Relaxed surfaces of CeHf7O16 (P-1)

Miller indices refer to the conventional cell with roughly a = 8.6 Å, b = 8.6 Å, c = 9.6 Å, alpha = 110.4°, beta = 107.4°, gamma = 105.7°. A slab's termination, or an adsorbate's site, needn't be the most stable one. Unless it was free, the lattice is the bulk crystal's, which may come from another functional.

A (11-3) slab with CO added as an adsorbate (1 C, 6 Ce, 42 Hf and 97 O atoms), relaxed in r2SCAN with the first 72 atoms held:
146
Lattice="13.681 0 0 6.5973 13.1891 0 0 0 24.5269" pbc="T T F"
O 15.209 7.775 6.505
O 11.545 1.025 6.592
O 4.904 1.116 6.643
O 8.198 7.707 6.632
O 1.977 0.17 7.035
O 11.836 6.773 6.989
O 8.638 0.286 7.092
O 13.487 3.641 7.094
O 5.139 6.858 7.094
O 6.618 3.494 7.229
O 9.94 10.128 7.18
O 16.804 10.121 7.19
Ce 13.45 1.277 7.304
O 13.649 10.06 7.466
Hf 6.617 1.278 7.591
O 3.536 3.336 7.594
O 10.334 3.324 7.614
Hf 9.912 7.817 7.56
Hf 16.882 7.853 7.562
O 6.276 12.254 7.601
O 2.947 5.757 7.677
O 6.841 9.885 7.676
Hf 8.334 11.449 7.714
Hf 4.954 4.893 7.777
Hf 11.754 4.889 7.803
O 9.75 5.74 7.793
Hf 15.099 11.561 7.781
O 13.101 12.405 7.829
Ce 13.64 7.847 7.865
Hf 3.497 1.25 8.024
Hf 6.787 7.839 8.034
Hf 18.575 10.78 8.043
Hf 10.228 1.264 8.099
Hf 8.44 4.187 8.099
Hf 15.307 4.222 8.053
Hf 11.764 10.833 8.068
O 6.964 5.658 8.506
O 13.776 5.603 8.597
O 10.364 12.286 8.58
O 17.111 12.276 8.571
O 1.526 2.248 8.712
O 4.767 8.792 8.742
O 8.293 2.203 8.783
O 11.584 8.846 8.753
O 5.356 1.542 9.126
O 12.109 1.607 9.05
O 8.691 8.073 9.11
O 15.602 8.097 9.085
O 4.672 5.028 9.74
O 8.211 11.638 9.674
O 11.604 5.094 9.779
O 14.925 11.669 9.763
O 15.554 4.457 10.128
O 12.033 11.037 10.141
O 18.746 10.969 10.095
O 8.789 4.379 10.151
O 10.006 0.966 10.35
O 6.522 7.654 10.301
O 3.198 0.967 10.36
O 13.352 7.559 10.421
Hf 10.09 11.99 10.648
Ce 6.689 5.401 10.739
Hf 13.546 5.395 10.668
Hf 16.843 11.964 10.655
Hf 1.687 2.378 10.869
O 13.401 3.367 10.921
Hf 4.912 8.919 10.898
Hf 11.835 8.946 10.904
O 9.86 9.954 10.94
Hf 8.512 2.313 10.954
O 6.569 3.244 11.011
O 16.655 9.919 10.954
O 13.966 0.891 11.005
O 7.141 0.765 11.108
Hf 12.026 1.819 11.07
O 10.477 7.4 11.065
O 17.275 7.365 11.087
Hf 8.54 8.4 11.125
Hf 15.302 8.374 11.122
Hf 5.171 1.74 11.164
Ce 6.761 11.922 11.276
Hf 3.366 5.328 11.38
Hf 10.293 5.357 11.369
Hf 13.581 11.93 11.365
O 13.785 9.764 11.612
O 3.667 3.159 11.676
O 10.538 3.169 11.674
O 6.929 9.664 11.725
O 15.104 6.283 11.887
O 8.389 6.352 11.932
O 11.582 12.862 11.897
O 18.346 12.943 11.874
O 15.528 12.225 12.245
O 12.212 5.656 12.263
O 8.756 12.321 12.259
O 5.244 5.686 12.354
O 1.508 2.577 12.904
O 4.762 9.241 12.919
O 11.55 9.174 12.945
O 8.443 2.535 12.971
O 12.254 1.933 13.239
O 5.324 1.855 13.338
O 8.683 8.526 13.283
O 15.549 8.475 13.275
O 3.092 5.03 13.45
O 13.352 11.717 13.446
O 10.03 5.047 13.454
O 6.492 11.659 13.517
Hf 10.323 2.872 13.923
Hf 18.701 13.136 13.925
Hf 3.366 2.872 14.006
Hf 8.563 6.539 13.983
Hf 15.373 6.487 13.96
Hf 6.662 9.477 13.995
Hf 11.827 13.082 14.025
O 14.037 4.917 14.192
Hf 12.039 5.764 14.244
Ce 13.499 9.476 14.159
O 10.459 11.524 14.195
O 17.394 11.579 14.235
Hf 8.485 12.414 14.224
Hf 15.397 12.438 14.22
Hf 5.12 5.869 14.312
O 10.221 0.811 14.41
Hf 13.925 2.853 14.435
O 7.181 5.068 14.416
O 6.614 7.434 14.359
Hf 10.245 9.467 14.444
O 3.314 0.772 14.466
Hf 17.222 9.504 14.468
O 13.489 7.266 14.578
Ce 7.106 2.86 14.71
O 13.915 0.639 14.797
O 10.335 7.197 14.839
O 17.195 7.19 14.848
O 7.149 0.521 14.901
O 11.907 3.85 14.935
O 8.308 10.459 14.945
O 4.883 3.957 14.99
O 15.298 10.546 15.04
O 1.957 3.013 15.386
O 9.008 3.117 15.431
O 5.253 9.61 15.399
O 11.909 9.621 15.522
C 11.799 12.495 16.464
O 11.793 12.27 17.564

A (11-3) slab with CO added as an adsorbate (1 C, 6 Ce, 42 Hf and 97 O atoms), relaxed in r2SCAN with the first 72 atoms held:
146
Lattice="13.681 0 0 6.5973 13.1891 0 0 0 24.5269" pbc="T T F"
O 15.209 7.775 6.505
O 11.545 1.025 6.592
O 4.904 1.116 6.643
O 8.198 7.707 6.632
O 1.977 0.17 7.035
O 11.836 6.773 6.989
O 8.638 0.286 7.092
O 13.487 3.641 7.094
O 5.139 6.858 7.094
O 6.618 3.494 7.229
O 9.94 10.128 7.18
O 16.804 10.121 7.19
Ce 13.45 1.277 7.304
O 13.649 10.06 7.466
Hf 6.617 1.278 7.591
O 3.536 3.336 7.594
O 10.334 3.324 7.614
Hf 9.912 7.817 7.56
Hf 16.882 7.853 7.562
O 6.276 12.254 7.601
O 2.947 5.757 7.677
O 6.841 9.885 7.676
Hf 8.334 11.449 7.714
Hf 4.954 4.893 7.777
Hf 11.754 4.889 7.803
O 9.75 5.74 7.793
Hf 15.099 11.561 7.781
O 13.101 12.405 7.829
Ce 13.64 7.847 7.865
Hf 3.497 1.25 8.024
Hf 6.787 7.839 8.034
Hf 18.575 10.78 8.043
Hf 10.228 1.264 8.099
Hf 8.44 4.187 8.099
Hf 15.307 4.222 8.053
Hf 11.764 10.833 8.068
O 6.964 5.658 8.506
O 13.776 5.603 8.597
O 10.364 12.286 8.58
O 17.111 12.276 8.571
O 1.526 2.248 8.712
O 4.767 8.792 8.742
O 8.293 2.203 8.783
O 11.584 8.846 8.753
O 5.356 1.542 9.126
O 12.109 1.607 9.05
O 8.691 8.073 9.11
O 15.602 8.097 9.085
O 4.672 5.028 9.74
O 8.211 11.638 9.674
O 11.604 5.094 9.779
O 14.925 11.669 9.763
O 15.554 4.457 10.128
O 12.033 11.037 10.141
O 18.746 10.969 10.095
O 8.789 4.379 10.151
O 10.006 0.966 10.35
O 6.522 7.654 10.301
O 3.198 0.967 10.36
O 13.352 7.559 10.421
Hf 10.09 11.99 10.648
Ce 6.689 5.401 10.739
Hf 13.546 5.395 10.668
Hf 16.843 11.964 10.655
Hf 1.687 2.378 10.869
O 13.401 3.367 10.921
Hf 4.912 8.919 10.898
Hf 11.835 8.946 10.904
O 9.86 9.954 10.94
Hf 8.512 2.313 10.954
O 6.569 3.244 11.011
O 16.655 9.919 10.954
O 13.973 0.889 11.015
O 7.136 0.763 11.1
Hf 12.028 1.817 11.073
O 10.482 7.403 11.076
O 17.273 7.366 11.084
Hf 8.538 8.401 11.118
Hf 15.306 8.369 11.118
Hf 5.172 1.753 11.158
Ce 6.766 11.92 11.286
Hf 3.365 5.329 11.38
Hf 10.293 5.353 11.37
Hf 13.59 11.93 11.358
O 13.787 9.759 11.608
O 3.661 3.164 11.667
O 10.532 3.164 11.677
O 6.929 9.66 11.724
O 15.102 6.282 11.889
O 8.392 6.358 11.929
O 11.584 12.86 11.899
O 18.349 12.945 11.871
O 15.534 12.235 12.242
O 12.209 5.644 12.261
O 8.795 12.284 12.295
O 5.238 5.685 12.354
O 1.503 2.592 12.901
O 4.758 9.242 12.917
O 8.433 2.503 12.978
O 11.532 9.231 12.969
O 12.254 1.93 13.243
O 5.33 1.88 13.315
O 8.675 8.53 13.283
O 15.546 8.472 13.274
O 3.085 5.031 13.45
O 13.367 11.721 13.428
O 10.019 5.037 13.453
O 6.494 11.66 13.519
Hf 10.312 2.864 13.928
Hf 18.708 13.134 13.924
Hf 3.363 2.877 14.002
Hf 8.547 6.523 13.977
Hf 15.366 6.484 13.965
Hf 6.647 9.478 13.985
Hf 11.835 13.092 13.974
Ce 13.553 9.473 14.133
O 14.033 4.917 14.204
Hf 12.033 5.755 14.24
O 17.407 11.586 14.21
Hf 15.399 12.445 14.218
Hf 5.112 5.868 14.312
O 6.61 7.432 14.345
Hf 8.504 12.429 14.252
O 3.326 0.779 14.429
O 10.221 0.81 14.424
Hf 13.926 2.853 14.437
O 7.174 5.058 14.414
Hf 10.177 9.443 14.434
O 10.552 11.525 14.378
O 13.459 7.27 14.545
Hf 17.22 9.512 14.471
Ce 7.087 2.845 14.726
O 13.943 0.632 14.788
O 10.322 7.205 14.806
O 17.193 7.191 14.84
O 7.05 0.492 14.931
O 11.9 3.843 14.931
O 8.315 10.457 14.91
O 4.878 3.957 14.989
O 15.335 10.568 15.001
O 1.958 3.007 15.382
O 8.992 3.109 15.431
O 5.255 9.619 15.394
O 11.607 9.456 15.884
C 12.793 9.402 16.502
O 12.982 9.326 17.681

A (11-3) slab with CO added as an adsorbate (1 C, 6 Ce, 42 Hf and 97 O atoms), relaxed in r2SCAN with the first 72 atoms held:
146
Lattice="13.681 0 0 6.5973 13.1891 0 0 0 24.5269" pbc="T T F"
O 15.209 7.775 6.505
O 11.545 1.025 6.592
O 4.904 1.116 6.643
O 8.198 7.707 6.632
O 1.977 0.17 7.035
O 11.836 6.773 6.989
O 8.638 0.286 7.092
O 13.487 3.641 7.094
O 5.139 6.858 7.094
O 6.618 3.494 7.229
O 9.94 10.128 7.18
O 16.804 10.121 7.19
Ce 13.45 1.277 7.304
O 13.649 10.06 7.466
Hf 6.617 1.278 7.591
O 3.536 3.336 7.594
O 10.334 3.324 7.614
Hf 9.912 7.817 7.56
Hf 16.882 7.853 7.562
O 6.276 12.254 7.601
O 2.947 5.757 7.677
O 6.841 9.885 7.676
Hf 8.334 11.449 7.714
Hf 4.954 4.893 7.777
Hf 11.754 4.889 7.803
O 9.75 5.74 7.793
Hf 15.099 11.561 7.781
O 13.101 12.405 7.829
Ce 13.64 7.847 7.865
Hf 3.497 1.25 8.024
Hf 6.787 7.839 8.034
Hf 18.575 10.78 8.043
Hf 10.228 1.264 8.099
Hf 8.44 4.187 8.099
Hf 15.307 4.222 8.053
Hf 11.764 10.833 8.068
O 6.964 5.658 8.506
O 13.776 5.603 8.597
O 10.364 12.286 8.58
O 17.111 12.276 8.571
O 1.526 2.248 8.712
O 4.767 8.792 8.742
O 8.293 2.203 8.783
O 11.584 8.846 8.753
O 5.356 1.542 9.126
O 12.109 1.607 9.05
O 8.691 8.073 9.11
O 15.602 8.097 9.085
O 4.672 5.028 9.74
O 8.211 11.638 9.674
O 11.604 5.094 9.779
O 14.925 11.669 9.763
O 15.554 4.457 10.128
O 12.033 11.037 10.141
O 18.746 10.969 10.095
O 8.789 4.379 10.151
O 10.006 0.966 10.35
O 6.522 7.654 10.301
O 3.198 0.967 10.36
O 13.352 7.559 10.421
Hf 10.09 11.99 10.648
Ce 6.689 5.401 10.739
Hf 13.546 5.395 10.668
Hf 16.843 11.964 10.655
Hf 1.687 2.378 10.869
O 13.401 3.367 10.921
Hf 4.912 8.919 10.898
Hf 11.835 8.946 10.904
O 9.86 9.954 10.94
Hf 8.512 2.313 10.954
O 6.569 3.244 11.011
O 16.655 9.919 10.954
O 13.959 0.914 11.03
O 7.137 0.764 11.113
Hf 5.177 1.766 11.149
Hf 12.035 1.83 11.068
O 10.485 7.406 11.081
O 17.272 7.372 11.085
Hf 8.52 8.397 11.102
Hf 15.32 8.36 11.085
Ce 6.755 11.928 11.261
Hf 13.59 11.94 11.339
Hf 3.381 5.321 11.353
Hf 10.326 5.376 11.417
O 13.76 9.742 11.638
O 3.666 3.167 11.673
O 10.543 3.22 11.764
O 6.911 9.632 11.754
O 15.123 6.286 11.88
O 11.587 12.854 11.907
O 18.311 12.931 11.877
O 8.392 6.363 11.964
O 12.257 5.603 12.268
O 15.519 12.22 12.252
O 8.826 12.253 12.348
O 5.214 5.704 12.356
O 1.538 2.51 12.917
O 4.725 9.281 12.925
O 8.448 2.509 12.995
O 11.483 9.167 13.031
O 12.271 1.863 13.234
O 5.323 1.878 13.328
O 15.575 8.498 13.255
O 8.687 8.555 13.28
O 13.358 11.701 13.417
O 3.111 5.016 13.458
O 6.444 11.676 13.531
O 10.142 5.351 13.633
Hf 15.424 6.494 13.932
Hf 18.665 13.102 13.903
Hf 10.302 2.811 13.976
Hf 3.391 2.865 14.006
Hf 8.399 6.522 13.983
Ce 13.551 9.439 14.035
Hf 6.587 9.515 13.966
Hf 11.86 13.101 13.974
O 14.161 4.833 14.196
O 17.337 11.579 14.237
Hf 15.352 12.419 14.224
Hf 12.278 5.574 14.285
Hf 5.063 5.849 14.299
O 6.539 7.467 14.306
Hf 8.437 12.518 14.261
O 3.342 0.751 14.447
O 10.185 0.801 14.441
O 7.119 5.082 14.364
Hf 10.039 9.626 14.379
Hf 13.968 2.743 14.453
O 13.567 7.231 14.503
Hf 17.184 9.514 14.476
O 10.657 11.51 14.539
O 13.932 0.611 14.836
Ce 7.086 2.832 14.757
O 12.018 3.691 14.933
O 17.181 7.205 14.853
O 8.258 10.56 14.908
O 7.045 0.445 14.955
O 4.864 3.955 15.025
O 15.259 10.534 15.052
O 1.992 2.935 15.407
O 9.047 3.185 15.442
O 5.221 9.638 15.403
O 9.56 7.658 15.509
O 11.391 8.795 15.844
C 10.833 7.619 15.853
O 11.422 6.541 16.055

A (11-3) slab with H added as an adsorbate (6 Ce, 1 H, 42 Hf and 96 O atoms, net moment 0.6 μB), relaxed in RPBE with the first 92 atoms held:
145
Lattice="13.8967 0 0 6.6941 13.3781 0 0 0 24.6533" pbc="T T F"
O 15.458 7.896 6.497
O 11.718 1.035 6.577
O 4.97 1.15 6.637
O 8.36 7.802 6.624
O 17.683 9.881 6.749
O 2.023 0.17 7.031
O 12.068 6.889 7.008
O 8.677 0.407 7.088
O 13.719 3.659 7.098
O 5.271 6.931 7.112
O 6.751 3.564 7.209
O 10.11 10.282 7.182
Ce 13.652 1.262 7.305
O 13.822 10.31 7.395
Hf 17.247 7.992 7.5
O 6.398 12.385 7.499
Hf 6.673 1.431 7.599
O 3.594 3.37 7.586
O 10.519 3.359 7.647
O 3.021 5.806 7.613
Hf 10.086 7.909 7.568
O 9.944 5.801 7.748
O 7.009 9.986 7.749
Hf 8.477 11.622 7.732
Hf 5.013 4.967 7.801
Hf 11.97 4.983 7.822
Ce 13.925 7.989 7.855
Hf 15.079 11.91 7.856
Hf 3.541 1.271 8.041
Hf 15.571 4.263 8.047
Hf 18.938 10.839 7.967
O 13.219 12.688 7.987
Hf 10.395 1.316 8.087
Hf 6.948 7.919 8.058
Hf 11.907 10.971 8.115
Hf 8.601 4.267 8.151
O 17.235 12.234 8.474
O 7.112 5.724 8.558
O 14.026 5.688 8.589
O 10.505 12.45 8.622
O 1.568 2.262 8.726
O 8.419 2.284 8.848
O 11.799 8.992 8.796
O 4.859 8.871 8.852
O 12.29 1.535 9.069
O 8.871 8.131 9.137
O 15.884 8.323 9.058
O 5.412 1.66 9.165
O 8.321 11.821 9.715
O 4.762 5.119 9.78
O 11.803 5.179 9.816
O 15.089 11.869 9.854
O 19.023 11.14 10.115
O 8.966 4.458 10.225
O 15.818 4.502 10.154
O 12.197 11.194 10.228
O 3.249 0.967 10.422
O 10.154 0.966 10.352
O 6.667 7.745 10.382
O 13.594 7.666 10.46
Hf 17.082 12.096 10.647
Hf 13.791 5.454 10.674
Hf 10.226 12.149 10.721
Ce 6.825 5.483 10.816
Hf 1.713 2.384 10.918
O 13.624 3.387 10.942
Hf 8.644 2.346 11.021
Hf 4.99 9.054 10.953
Hf 12.019 9.062 10.994
O 10.012 10.077 10.992
O 16.901 10.064 11.018
O 14.179 0.877 11.059
Hf 12.226 1.826 11.132
O 6.691 3.295 11.094
O 10.664 7.486 11.135
O 7.247 0.785 11.212
Hf 5.26 1.789 11.235
O 17.553 7.473 11.161
Hf 8.678 8.496 11.201
Hf 15.545 8.488 11.159
Ce 6.842 12.067 11.337
Hf 3.441 5.402 11.432
Hf 10.482 5.454 11.507
Hf 13.773 12.097 11.479
O 3.724 3.205 11.732
O 13.971 9.884 11.694
O 10.716 3.206 11.801
O 7.001 9.805 11.772
O 15.368 6.356 11.925
O 18.598 13.092 11.928
O 8.541 6.41 12.038
O 11.746 13.049 12
O 12.474 5.685 12.302
O 15.762 12.372 12.343
O 8.916 12.428 12.387
O 5.335 5.723 12.459
O 1.556 2.512 12.997
O 4.792 9.434 13.018
O 8.605 2.651 13.135
O 11.675 9.223 13.099
O 12.431 1.912 13.307
O 8.793 8.679 13.309
O 5.384 1.909 13.425
O 15.77 8.557 13.364
O 3.148 5.092 13.539
O 6.554 11.826 13.627
O 13.537 11.867 13.563
O 10.331 5.278 13.678
Hf 10.563 2.852 13.993
Hf 15.657 6.581 14.037
Hf 18.958 13.27 13.999
Hf 3.418 2.899 14.103
Hf 6.725 9.635 14.087
Hf 11.977 13.267 14.106
O 14.336 4.86 14.167
Hf 8.609 6.704 14.172
Hf 12.491 5.654 14.295
Ce 13.636 9.564 14.307
Hf 15.583 12.574 14.331
Hf 5.188 5.94 14.428
O 6.648 7.559 14.397
O 17.621 11.764 14.429
Hf 8.651 12.571 14.355
O 10.338 0.835 14.489
O 10.647 11.734 14.549
O 3.371 0.799 14.573
Hf 14.204 2.742 14.571
Hf 17.481 9.644 14.588
O 7.276 5.161 14.701
Hf 10.321 9.54 14.661
Ce 7.1 2.899 14.786
O 13.746 7.235 14.768
O 14.096 0.625 14.947
O 17.455 7.266 14.977
O 7.118 0.516 15.063
O 12.189 3.772 15.09
O 4.942 3.992 15.119
O 8.4 10.61 15.053
O 15.497 10.677 15.148
O 9.891 7.627 15.388
O 2.003 3.025 15.528
O 5.307 9.741 15.53
O 9.325 3.174 15.721
O 12.088 9.633 15.674
H 9.668 3.727 16.436

A (11-3) slab with H added as an adsorbate (6 Ce, 1 H, 42 Hf and 96 O atoms, net moment 0.4 μB), relaxed in RPBE with the first 92 atoms held:
145
Lattice="13.8967 0 0 6.6941 13.3781 0 0 0 24.6533" pbc="T T F"
O 15.458 7.896 6.497
O 11.718 1.035 6.577
O 4.97 1.15 6.637
O 8.36 7.802 6.624
O 17.683 9.881 6.749
O 2.023 0.17 7.031
O 12.068 6.889 7.008
O 8.677 0.407 7.088
O 13.719 3.659 7.098
O 5.271 6.931 7.112
O 6.751 3.564 7.209
O 10.11 10.282 7.182
Ce 13.652 1.262 7.305
O 13.822 10.31 7.395
Hf 17.247 7.992 7.5
O 6.398 12.385 7.499
Hf 6.673 1.431 7.599
O 3.594 3.37 7.586
O 10.519 3.359 7.647
O 3.021 5.806 7.613
Hf 10.086 7.909 7.568
O 9.944 5.801 7.748
O 7.009 9.986 7.749
Hf 8.477 11.622 7.732
Hf 5.013 4.967 7.801
Hf 11.97 4.983 7.822
Ce 13.925 7.989 7.855
Hf 15.079 11.91 7.856
Hf 3.541 1.271 8.041
Hf 15.571 4.263 8.047
Hf 18.938 10.839 7.967
O 13.219 12.688 7.987
Hf 10.395 1.316 8.087
Hf 6.948 7.919 8.058
Hf 11.907 10.971 8.115
Hf 8.601 4.267 8.151
O 17.235 12.234 8.474
O 7.112 5.724 8.558
O 14.026 5.688 8.589
O 10.505 12.45 8.622
O 1.568 2.262 8.726
O 8.419 2.284 8.848
O 11.799 8.992 8.796
O 4.859 8.871 8.852
O 12.29 1.535 9.069
O 8.871 8.131 9.137
O 15.884 8.323 9.058
O 5.412 1.66 9.165
O 8.321 11.821 9.715
O 4.762 5.119 9.78
O 11.803 5.179 9.816
O 15.089 11.869 9.854
O 19.023 11.14 10.115
O 8.966 4.458 10.225
O 15.818 4.502 10.154
O 12.197 11.194 10.228
O 3.249 0.967 10.422
O 10.154 0.966 10.352
O 6.667 7.745 10.382
O 13.594 7.666 10.46
Hf 17.082 12.096 10.647
Hf 13.791 5.454 10.674
Hf 10.226 12.149 10.721
Ce 6.825 5.483 10.816
Hf 1.713 2.384 10.918
O 13.624 3.387 10.942
Hf 8.644 2.346 11.021
Hf 4.99 9.054 10.953
Hf 12.019 9.062 10.994
O 10.012 10.077 10.992
O 16.901 10.064 11.018
O 14.179 0.877 11.059
Hf 12.226 1.826 11.132
O 6.691 3.295 11.094
O 10.664 7.486 11.135
O 7.247 0.785 11.212
Hf 5.26 1.789 11.235
O 17.553 7.473 11.161
Hf 8.678 8.496 11.201
Hf 15.545 8.488 11.159
Ce 6.842 12.067 11.337
Hf 3.441 5.402 11.432
Hf 10.482 5.454 11.507
Hf 13.773 12.097 11.479
O 3.724 3.205 11.732
O 13.971 9.884 11.694
O 10.716 3.206 11.801
O 7.001 9.805 11.772
O 15.368 6.356 11.925
O 18.598 13.092 11.928
O 8.541 6.41 12.038
O 11.746 13.049 12
O 12.479 5.682 12.302
O 15.758 12.367 12.345
O 8.924 12.425 12.395
O 5.332 5.726 12.451
O 1.565 2.515 12.992
O 4.787 9.427 13.022
O 8.584 2.63 13.089
O 11.691 9.248 13.134
O 12.456 1.886 13.314
O 8.808 8.686 13.305
O 5.393 1.902 13.435
O 15.75 8.56 13.355
O 3.149 5.095 13.539
O 6.551 11.823 13.618
O 13.534 11.842 13.56
O 10.331 5.328 13.684
Hf 15.653 6.568 14.04
Hf 18.967 13.279 13.996
Hf 3.439 2.9 14.112
Hf 10.47 2.851 14.074
Hf 6.699 9.637 14.084
Hf 11.995 13.278 14.107
O 14.349 4.872 14.182
Hf 8.614 6.693 14.184
Ce 13.711 9.567 14.211
Hf 12.483 5.638 14.294
Hf 15.6 12.578 14.335
Hf 5.189 5.929 14.423
O 6.654 7.573 14.382
O 17.621 11.75 14.42
Hf 8.65 12.595 14.359
O 10.35 0.807 14.511
O 3.383 0.78 14.581
Hf 14.202 2.739 14.554
Hf 10.229 9.565 14.618
Hf 17.479 9.644 14.597
O 10.688 11.701 14.573
O 7.266 5.184 14.678
O 13.722 7.259 14.779
O 14.14 0.607 14.941
Ce 7.221 2.905 14.858
O 17.44 7.274 14.973
O 8.389 10.619 15.044
O 7.153 0.48 15.055
O 12.199 3.771 15.066
O 4.942 4.005 15.124
O 15.495 10.659 15.148
O 9.862 7.677 15.414
O 2.008 3.012 15.519
O 5.304 9.744 15.538
O 9.171 3.145 15.583
O 11.946 9.567 15.916
H 11.959 8.806 16.517

A (11-3) slab (6 Ce, 42 Hf and 96 O atoms), relaxed in RPBE with the first 92 atoms held:
144
Lattice="13.8967 0 0 6.6941 13.3781 0 0 0 24.6533" pbc="T T F"
O 15.458 7.896 6.497
O 11.718 1.035 6.577
O 4.97 1.15 6.637
O 8.36 7.802 6.624
O 17.683 9.881 6.749
O 2.023 0.17 7.031
O 12.068 6.889 7.008
O 8.677 0.407 7.088
O 13.719 3.659 7.098
O 5.271 6.931 7.112
O 6.751 3.564 7.209
O 10.11 10.282 7.182
Ce 13.652 1.262 7.305
O 13.822 10.31 7.395
Hf 17.247 7.992 7.5
O 6.398 12.385 7.499
Hf 6.673 1.431 7.599
O 3.594 3.37 7.586
O 10.519 3.359 7.647
O 3.021 5.806 7.613
Hf 10.086 7.909 7.568
O 9.944 5.801 7.748
O 7.009 9.986 7.749
Hf 8.477 11.622 7.732
Hf 5.013 4.967 7.801
Hf 11.97 4.983 7.822
Ce 13.925 7.989 7.855
Hf 15.079 11.91 7.856
Hf 3.541 1.271 8.041
Hf 15.571 4.263 8.047
Hf 18.938 10.839 7.967
O 13.219 12.688 7.987
Hf 10.395 1.316 8.087
Hf 6.948 7.919 8.058
Hf 11.907 10.971 8.115
Hf 8.601 4.267 8.151
O 17.235 12.234 8.474
O 7.112 5.724 8.558
O 14.026 5.688 8.589
O 10.505 12.45 8.622
O 1.568 2.262 8.726
O 8.419 2.284 8.848
O 11.799 8.992 8.796
O 4.859 8.871 8.852
O 12.29 1.535 9.069
O 8.871 8.131 9.137
O 15.884 8.323 9.058
O 5.412 1.66 9.165
O 8.321 11.821 9.715
O 4.762 5.119 9.78
O 11.803 5.179 9.816
O 15.089 11.869 9.854
O 19.023 11.14 10.115
O 8.966 4.458 10.225
O 15.818 4.502 10.154
O 12.197 11.194 10.228
O 3.249 0.967 10.422
O 10.154 0.966 10.352
O 6.667 7.745 10.382
O 13.594 7.666 10.46
Hf 17.082 12.096 10.647
Hf 13.791 5.454 10.674
Hf 10.226 12.149 10.721
Ce 6.825 5.483 10.816
Hf 1.713 2.384 10.918
O 13.624 3.387 10.942
Hf 8.644 2.346 11.021
Hf 4.99 9.054 10.953
Hf 12.019 9.062 10.994
O 10.012 10.077 10.992
O 16.901 10.064 11.018
O 14.179 0.877 11.059
Hf 12.226 1.826 11.132
O 6.691 3.295 11.094
O 10.664 7.486 11.135
O 7.247 0.785 11.212
Hf 5.26 1.789 11.235
O 17.553 7.473 11.161
Hf 8.678 8.496 11.201
Hf 15.545 8.488 11.159
Ce 6.842 12.067 11.337
Hf 3.441 5.402 11.432
Hf 10.482 5.454 11.507
Hf 13.773 12.097 11.479
O 3.724 3.205 11.732
O 13.971 9.884 11.694
O 10.716 3.206 11.801
O 7.001 9.805 11.772
O 15.368 6.356 11.925
O 18.598 13.092 11.928
O 8.541 6.41 12.038
O 11.746 13.049 12
O 12.476 5.682 12.3
O 15.761 12.371 12.337
O 5.346 5.73 12.438
O 8.906 12.432 12.373
O 1.562 2.512 12.988
O 4.797 9.418 13.016
O 8.58 2.637 13.084
O 11.681 9.228 13.095
O 12.452 1.889 13.305
O 8.809 8.679 13.302
O 5.405 1.911 13.427
O 15.766 8.559 13.358
O 3.163 5.1 13.531
O 6.556 11.826 13.596
O 13.538 11.863 13.564
O 10.329 5.313 13.678
Hf 15.657 6.579 14.038
Hf 18.964 13.284 14.002
Hf 3.433 2.902 14.112
Hf 10.476 2.857 14.066
Hf 6.72 9.631 14.097
Hf 11.993 13.287 14.106
O 14.345 4.863 14.167
Hf 8.628 6.71 14.185
Hf 12.486 5.641 14.297
Ce 13.64 9.562 14.298
Hf 15.596 12.567 14.331
Hf 5.192 5.929 14.421
O 6.66 7.563 14.407
O 17.621 11.749 14.405
Hf 8.656 12.583 14.352
O 10.352 0.813 14.505
O 10.647 11.744 14.54
O 3.38 0.802 14.567
Hf 14.197 2.741 14.554
Hf 17.478 9.641 14.586
O 7.27 5.164 14.65
Hf 10.318 9.556 14.653
Ce 7.218 2.91 14.848
O 13.743 7.241 14.759
O 14.12 0.609 14.944
O 17.455 7.269 14.971
O 8.397 10.619 15.042
O 7.151 0.514 15.054
O 12.194 3.766 15.065
O 4.95 4.003 15.122
O 15.497 10.662 15.145
O 9.889 7.665 15.4
O 2.005 3.022 15.516
O 5.307 9.749 15.529
O 9.152 3.138 15.575
O 12.108 9.653 15.656
